Relaxed structures: P213 CoSi(100) on Fm-3m KCl(100)

1 cell of CoSi(100) on 1 of KCl(100), with [001] along [011]; the film is strained by +0.8% and +0.8% in the plane and −0.4% along its normal. The learned potential PET-MAD placed the film on the substrate, for up to three pairs of terminations. DFT then relaxed up to 6 Å on each side of the interface, with the rest of the substrate held and the rest of the film rigid, and the same atoms of each slab alone.

The interface (6 Cl, 12 Co, 6 K and 12 Si atoms), relaxed in r2SCAN+rVV10:
36
Lattice="4.4126 0 0 0 4.4126 0 0 0 43.2" pbc="T T F"
Cl 4.41 0.002 6.75
K 2.205 2.208 6.776
K 0.007 0.005 9.868
Cl 2.209 2.209 9.868
Cl 0 0 12.992
K 2.206 2.206 12.992
K 0 0 16.113
Cl 2.206 2.206 16.113
K 2.24 2.204 19.221
Cl 0.032 4.41 19.212
Cl 2.257 2.202 22.331
K 0.153 4.403 22.308
Co 2.09 2.212 24.823
Si 2.856 0.009 25.014
Si 4.288 2.14 25.531
Co 0.678 4.371 25.741
Si 2.014 1.309 27.02
Co 2.904 3.43 27.015
Si 0.641 3.481 27.848
Co 4.171 1.235 27.878
Co 1.977 2.148 29.163
Si 2.852 4.314 29.212
Si 4.232 2.103 30.018
Co 0.701 4.358 30.064
Co 2.9 3.426 31.331
Si 2.018 1.277 31.38
Co 4.166 1.224 32.228
Si 0.633 3.48 32.188
Co 1.954 2.151 33.475
Si 2.842 4.316 33.554
Co 0.7 4.345 34.349
Si 4.224 2.099 34.36
Co 2.86 3.431 35.626
Si 2.006 1.264 35.856
Co 4.215 1.212 36.42
Si 0.606 3.403 36.484

The strained slab of P213 CoSi(100) alone (12 Co and 12 Si atoms), relaxed in r2SCAN+rVV10:
24
Lattice="4.4126 0 0 0 4.4126 0 0 0 25.6" pbc="T T F"
Si 2.849 0.005 7.026
Co 2.036 2.198 7.062
Si 4.25 2.133 7.627
Co 0.681 4.377 7.832
Si 2.047 1.291 9.136
Co 2.933 3.462 9.116
Si 0.668 3.482 9.934
Co 4.197 1.235 9.987
Co 2 2.156 11.266
Si 2.877 4.317 11.315
Si 4.257 2.111 12.12
Co 0.726 4.365 12.167
Co 2.925 3.433 13.434
Si 2.043 1.284 13.483
Co 4.191 1.231 14.331
Si 0.658 3.488 14.291
Co 1.98 2.158 15.578
Si 2.868 4.324 15.657
Si 4.249 2.106 16.463
Co 0.725 4.353 16.452
Co 2.885 3.438 17.729
Si 2.031 1.271 17.959
Co 4.24 1.219 18.523
Si 0.631 3.41 18.587
